Relaxed crystal structures

Sr4Al6WO16 (I-43m), relaxed in r2SCAN:
{"group": "I-43m", "cell": {"a": 9.533}, "sites": [["Sr", "8c", 0.2469, 0.2469, 0.2469], ["Al", "12d", 0.25, 0.5, 0], ["W", "2a", 0, 0, 0], ["O", "8c", 0.3927, 0.3927, 0.3927], ["O", "24g", 0.1583, 0.1583, 0.4965]]}

SrLa4Al6O16 (Pm), relaxed in r2SCAN:
{"group": "Pm", "cell": {"a": 6.517, "b": 5.407, "c": 9.236, "beta": 96.15}, "sites": [["La", "1a", 0.353, 0, 0.086], ["La", "1b", 0.6319, 0.5, 0.9294], ["La", "1b", 0.035, 0.5, 0.2498], ["La", "1a", 0.9651, 0, 0.7805], ["Sr", "1a", 0.7041, 0, 0.422], ["Al", "1a", 0.8373, 0, 0.1004], ["Al", "1b", 0.1548, 0.5, 0.9188], ["Al", "1b", 0.5334, 0.5, 0.2692], ["Al", "1a", 0.4436, 0, 0.7432], ["Al", "1a", 0.2425, 0, 0.4132], ["Al", "1b", 0.7346, 0.5, 0.6175], ["O", "2c", 0.0009, 0.2479, 0.0193], ["O", "2c", 0.6851, 0.254, 0.1778], ["O", "2c", 0.3091, 0.2421, 0.8519], ["O", "2c", 0.3738, 0.2519, 0.3456], ["O", "2c", 0.622, 0.2288, 0.6677], ["O", "1b", 0.3419, 0.5, 0.0959], ["O", "1a", 0.6545, 0, 0.9286], ["O", "1a", 0.0175, 0, 0.2869], ["O", "1b", 0.9463, 0.5, 0.7604], ["O", "1b", 0.7666, 0.5, 0.4314], ["O", "1a", 0.2078, 0, 0.5952]]}

MgSc4Al6O16 (C2/m), relaxed in r2SCAN:
{"group": "C2/m", "cell": {"a": 10.172, "b": 12.011, "c": 5.276, "beta": 110.51}, "sites": [["Mg", "2a", 0, 0, 0], ["Sc", "4h", 0, 0.1386, 0.5], ["Sc", "4g", 0, 0.2742, 0], ["Al", "4i", 0.2933, 0, 0.8552], ["Al", "8j", 0.3023, 0.129, 0.3629], ["O", "4i", 0.1098, 0, 0.7369], ["O", "8j", 0.1161, 0.1359, 0.2403], ["O", "8j", 0.1134, 0.2652, 0.7445], ["O", "8j", 0.1425, 0.3858, 0.2772], ["O", "4i", 0.1632, 0.5, 0.7838]]}

MgSc4Al6O16 (C2/m), relaxed in PBE0:
{"group": "C2/m", "cell": {"a": 10.176, "b": 12.004, "c": 5.272, "beta": 110.43}, "sites": [["Mg", "2a", 0, 0, 0], ["Sc", "4h", 0, 0.139, 0.5], ["Sc", "4g", 0, 0.2747, 0], ["Al", "4i", 0.2922, 0, 0.8539], ["Al", "8j", 0.3018, 0.1292, 0.3626], ["O", "4i", 0.109, 0, 0.7353], ["O", "8j", 0.1158, 0.1367, 0.2404], ["O", "8j", 0.1127, 0.2658, 0.7439], ["O", "8j", 0.1433, 0.3859, 0.2777], ["O", "4i", 0.1652, 0.5, 0.7854]]}

CaSc4Al6O16 (C2/m), relaxed in r2SCAN:
{"group": "C2/m", "cell": {"a": 10.281, "b": 12.211, "c": 5.321, "beta": 110.74}, "sites": [["Ca", "2a", 0, 0, 0], ["Sc", "4h", 0, 0.144, 0.5], ["Sc", "4g", 0, 0.2789, 0], ["Al", "4i", 0.2942, 0, 0.8502], ["Al", "8j", 0.302, 0.1303, 0.3652], ["O", "4i", 0.1137, 0, 0.7055], ["O", "8j", 0.1189, 0.1485, 0.2517], ["O", "8j", 0.1122, 0.2685, 0.7459], ["O", "8j", 0.139, 0.3886, 0.2772], ["O", "4i", 0.1776, 0.5, 0.7921]]}

Lu4MgAl6O16 (C2/m), relaxed in r2SCAN:
{"group": "C2/m", "cell": {"a": 10.373, "b": 12.4, "c": 5.4, "beta": 110.5}, "sites": [["Mg", "2a", 0, 0, 0], ["Lu", "4h", 0, 0.1402, 0.5], ["Lu", "4g", 0, 0.2809, 0], ["Al", "4i", 0.2884, 0, 0.8508], ["Al", "8j", 0.2988, 0.1244, 0.3581], ["O", "4i", 0.1091, 0, 0.745], ["O", "8j", 0.1168, 0.1339, 0.2304], ["O", "8j", 0.1169, 0.2725, 0.738], ["O", "8j", 0.1513, 0.3902, 0.2886], ["O", "4i", 0.1659, 0.5, 0.7919]]}

MgSc4Al6O16 (C2), relaxed in r2SCAN:
{"group": "I2", "cell": {"a": 5.816, "b": 11.921, "c": 8.255, "beta": 91.86}, "sites": [["Al", "2b", 0.5, 0.127, 0], ["Al", "2a", 0, 0.3614, 0], ["Mg", "2b", 0.5, 0.376, 0], ["Sc", "4c", 0.7685, 0.0001, 0.7671], ["Sc", "4c", 0.7516, 0.2457, 0.7254], ["Al", "4c", 0.7474, 0.1141, 0.3749], ["Al", "4c", 0.7615, 0.3785, 0.3669], ["O", "4c", 0.7407, 0.2544, 0.9775], ["O", "4c", 0.7437, 0.2487, 0.473], ["O", "4c", 0.72, -0.0007, 0.0082], ["O", "4c", 0.7719, 0.4893, 0.0006], ["O", "4c", -0.0108, 0.1209, 0.7197], ["O", "4c", 0.4973, 0.1225, 0.7675], ["O", "4c", -0.0024, 0.371, 0.7662], ["O", "4c", 0.4997, 0.376, 0.7464]]}

MgSc4Al6O16 (P2/c), relaxed in r2SCAN:
{"group": "P2/c", "cell": {"a": 10.158, "b": 11.998, "c": 5.269, "beta": 110.38}, "sites": [["Mg", "2e", 0, 0.9352, 0.25], ["Sc", "2e", 0, 0.199, 0.25], ["Sc", "2e", 0, 0.6613, 0.25], ["Sc", "2f", 0.5, 0.4258, 0.25], ["Sc", "2f", 0.5, 0.713, 0.25], ["Al", "4g", 0.2923, 0.0628, 0.6071], ["Al", "4g", 0.3023, 0.193, 0.1125], ["Al", "4g", 0.1962, 0.4333, 0.3966], ["O", "4g", 0.1112, 0.065, 0.4899], ["O", "4g", 0.1179, 0.2004, 0.9912], ["O", "4g", 0.1177, 0.3219, 0.4997], ["O", "4g", 0.1446, 0.4478, 0.0389], ["O", "4g", 0.3854, 0.4298, 0.5146], ["O", "4g", 0.3883, 0.2996, 0.0082], ["O", "4g", 0.3638, 0.1721, 0.4733], ["O", "4g", 0.3404, 0.063, 0.971]]}

MgSc4Al6O16 (Cm), relaxed in r2SCAN:
{"group": "Cm", "cell": {"a": 10.122, "b": 11.923, "c": 5.302, "beta": 111.1}, "sites": [["Al", "2a", 0, 0, 0], ["Sc", "4b", 0.0031, 0.1377, 0.5056], ["Sc", "4b", -0.0036, 0.2742, -0.0015], ["Mg", "2a", 0.2988, 0, 0.8676], ["Al", "2a", 0.707, 0, 0.1449], ["Al", "4b", 0.3047, 0.1283, 0.3651], ["Al", "4b", 0.6962, 0.1279, 0.6414], ["O", "2a", 0.0949, 0, 0.7579], ["O", "2a", 0.8935, 0, 0.2381], ["O", "4b", 0.112, 0.1234, 0.2307], ["O", "4b", 0.8859, 0.1234, 0.7737], ["O", "4b", 0.1152, 0.2631, 0.7474], ["O", "4b", 0.8852, 0.2617, 0.2549], ["O", "4b", 0.8571, 0.3709, 0.7183], ["O", "4b", 0.1468, 0.3842, 0.2825], ["O", "2a", 0.3503, 0, 0.2543], ["O", "2a", 0.6556, 0, 0.7843]]}
